Relaxed surfaces of ZrTi5O12 (Cm)

Miller indices refer to the conventional cell with roughly a = 10.4 Å, b = 3.8 Å, c = 11.4 Å, beta = 111.4°. A slab's termination, or an adsorbate's site, needn't be the most stable one. Unless it was free, the lattice is the bulk crystal's, which may come from another functional.

A (110) slab with NH3 added as an adsorbate (3 H, 1 N, 72 O, 30 Ti and 6 Zr atoms), relaxed in r2SCAN with the first 36 atoms held:
112
Lattice="-11.1702 0 0 -3.8484 -10.7617 0 0 0 24.5671" pbc="T T F"
O -12.446 -3.6 6.238
O -6.861 -3.601 6.238
O -9.593 -10.659 6.333
O -4.009 -10.66 6.333
O -8.331 -7.173 6.331
O -2.746 -7.173 6.331
O -11.193 -6.127 6.94
O -5.608 -6.127 6.94
O -12.495 -9.631 6.956
O -6.91 -9.631 6.956
O -9.933 -2.453 6.953
O -4.348 -2.453 6.953
Ti -12.376 -7.684 7.133
Ti -6.791 -7.684 7.133
Ti -10.996 -4.155 7.105
Ti -5.411 -4.154 7.105
Ti -9.815 -0.477 7.125
Ti -4.23 -0.477 7.125
O -10.493 -8.365 7.725
O -4.907 -8.365 7.725
O -9.178 -4.858 7.665
O -3.593 -4.858 7.665
O -7.915 -1.086 7.704
O -2.33 -1.086 7.704
Ti -10.737 -10.251 7.772
Ti -5.152 -10.252 7.772
Ti -9.462 -6.754 7.761
Ti -3.877 -6.755 7.761
Zr -8.087 -3.121 7.775
Zr -2.502 -3.121 7.775
O -13.238 -7.351 8.664
O -7.653 -7.352 8.663
O -11.796 -3.851 8.676
O -6.211 -3.851 8.676
O -10.673 -0.175 8.661
O -5.088 -0.176 8.661
O -11.023 -10.158 9.785
O -5.439 -10.156 9.791
O -9.755 -6.627 9.776
O -4.171 -6.622 9.781
O -8.312 -3.07 9.835
O -2.748 -3.068 9.855
Ti -13.652 -7.222 10.626
Ti -8.069 -7.227 10.623
Ti -11.094 -0.032 10.636
Ti -5.501 -0.039 10.628
O -13.9 -9.125 10.714
O -8.311 -9.128 10.714
O -12.601 -5.603 10.716
O -7.006 -5.602 10.712
Ti -12.316 -3.685 10.706
Ti -6.698 -3.691 10.691
O -5.756 -1.954 10.747
O -11.349 -1.949 10.731
O -11.845 -7.872 11.231
O -6.259 -7.875 11.231
O -9.28 -0.601 11.233
O -3.696 -0.602 11.246
Ti -12.067 -9.768 11.277
Ti -6.478 -9.773 11.289
Ti -10.788 -6.257 11.276
Ti -5.202 -6.266 11.283
O -10.543 -4.356 11.257
O -4.957 -4.353 11.289
Zr -9.464 -2.627 11.413
Zr -3.868 -2.625 11.492
O -10.4 -10.415 12.169
O -4.813 -10.428 12.184
O -9.115 -6.829 12.163
O -3.527 -6.833 12.174
O -7.637 -3.333 12.278
O -2.032 -3.332 12.295
O -12.484 -9.655 13.253
O -6.89 -9.649 13.259
O -11.217 -6.084 13.259
O -5.632 -6.115 13.259
O -9.785 -2.528 13.45
O -4.175 -2.508 13.525
Ti -10.728 -10.29 14.192
Ti -5.152 -10.283 14.235
O -9.697 -8.636 14.187
O -4.101 -8.649 14.217
Ti -9.477 -6.727 14.196
Ti -3.875 -6.729 14.206
O -8.417 -5.096 14.275
O -2.83 -5.096 14.31
Ti -8.057 -3.203 14.315
O -7.073 -1.466 14.287
Ti -2.535 -3.175 14.42
O -1.515 -1.461 14.365
Ti -13.377 -9.299 14.745
Ti -7.802 -9.282 14.738
Ti -12.119 -5.793 14.759
Ti -6.533 -5.814 14.752
O -13.267 -7.373 14.967
O -7.699 -7.365 14.975
O -11.956 -3.859 15.138
O -6.379 -3.872 15.079
Zr -10.771 -2.15 15.059
O -10.69 -0.072 15.105
O -5.112 -0.043 15.09
Zr -5.233 -2.113 15.197
O -11.854 -9.882 15.609
O -6.285 -9.841 15.618
O -10.606 -6.362 15.615
O -5.021 -6.361 15.618
O -9.015 -2.761 15.835
O -3.478 -2.804 15.911
H -7.405 -2.149 17.036
N -6.476 -1.764 17.235
H -6.613 -0.771 17.402
H -6.141 -2.182 18.095

A (110) slab (72 O, 30 Ti and 6 Zr atoms), relaxed in r2SCAN with the first 36 atoms held:
108
Lattice="-11.1702 0 0 -3.8484 -10.7617 0 0 0 24.5671" pbc="T T F"
O -12.446 -3.6 6.238
O -6.861 -3.601 6.238
O -9.593 -10.659 6.333
O -4.009 -10.66 6.333
O -8.331 -7.173 6.331
O -2.746 -7.173 6.331
O -11.193 -6.127 6.94
O -5.608 -6.127 6.94
O -12.495 -9.631 6.956
O -6.91 -9.631 6.956
O -9.933 -2.453 6.953
O -4.348 -2.453 6.953
Ti -12.376 -7.684 7.133
Ti -6.791 -7.684 7.133
Ti -10.996 -4.155 7.105
Ti -5.411 -4.154 7.105
Ti -9.815 -0.477 7.125
Ti -4.23 -0.477 7.125
O -10.493 -8.365 7.725
O -4.907 -8.365 7.725
O -9.178 -4.858 7.665
O -3.593 -4.858 7.665
O -7.915 -1.086 7.704
O -2.33 -1.086 7.704
Ti -10.737 -10.251 7.772
Ti -5.152 -10.252 7.772
Ti -9.462 -6.754 7.761
Ti -3.877 -6.755 7.761
Zr -8.087 -3.121 7.775
Zr -2.502 -3.121 7.775
O -13.238 -7.351 8.664
O -7.653 -7.352 8.663
O -11.796 -3.851 8.676
O -6.211 -3.851 8.676
O -10.673 -0.175 8.661
O -5.088 -0.176 8.661
O -11.024 -10.154 9.79
O -5.439 -10.154 9.79
O -9.758 -6.625 9.779
O -4.173 -6.625 9.779
O -8.321 -3.073 9.841
O -2.736 -3.071 9.841
Ti -13.655 -7.226 10.625
Ti -8.071 -7.226 10.625
Ti -11.095 -0.032 10.635
Ti -5.51 -0.033 10.634
O -13.901 -9.125 10.718
O -8.317 -9.125 10.718
O -12.599 -5.602 10.717
O -7.013 -5.603 10.717
Ti -12.299 -3.689 10.704
Ti -6.713 -3.69 10.703
O -11.346 -1.951 10.737
O -5.761 -1.951 10.738
O -11.847 -7.874 11.236
O -6.262 -7.874 11.237
O -9.28 -0.601 11.233
O -3.695 -0.601 11.232
Ti -12.065 -9.772 11.29
Ti -6.48 -9.772 11.289
Ti -10.79 -6.264 11.281
Ti -5.205 -6.264 11.282
O -10.544 -4.353 11.275
O -4.958 -4.354 11.275
Zr -9.456 -2.624 11.435
Zr -3.871 -2.624 11.435
O -10.403 -10.424 12.18
O -4.818 -10.424 12.18
O -9.119 -6.832 12.169
O -3.534 -6.832 12.169
O -7.632 -3.327 12.286
O -2.047 -3.327 12.286
O -12.492 -9.66 13.262
O -6.907 -9.661 13.262
O -11.222 -6.094 13.262
O -5.636 -6.093 13.262
O -9.781 -2.501 13.472
O -4.195 -2.498 13.472
Ti -10.749 -10.28 14.23
Ti -5.162 -10.279 14.231
O -9.702 -8.641 14.205
O -4.116 -8.641 14.205
Ti -9.472 -6.727 14.202
Ti -3.886 -6.725 14.202
O -8.416 -5.095 14.286
O -2.831 -5.096 14.285
O -7.107 -1.459 14.343
O -1.521 -1.46 14.344
Ti -8.087 -3.195 14.384
Ti -2.501 -3.193 14.384
Ti -13.395 -9.29 14.748
Ti -7.81 -9.291 14.748
Ti -12.121 -5.805 14.762
Ti -6.536 -5.806 14.762
O -13.279 -7.367 14.965
O -7.695 -7.367 14.964
O -11.966 -3.857 15.12
O -6.38 -3.856 15.119
Zr -10.786 -2.131 15.077
Zr -5.202 -2.131 15.076
O -10.706 -0.06 15.109
O -5.12 -0.06 15.11
O -11.873 -9.845 15.618
O -6.287 -9.844 15.617
O -10.606 -6.359 15.616
O -5.021 -6.358 15.616
O -9.069 -2.807 15.856
O -3.484 -2.807 15.855
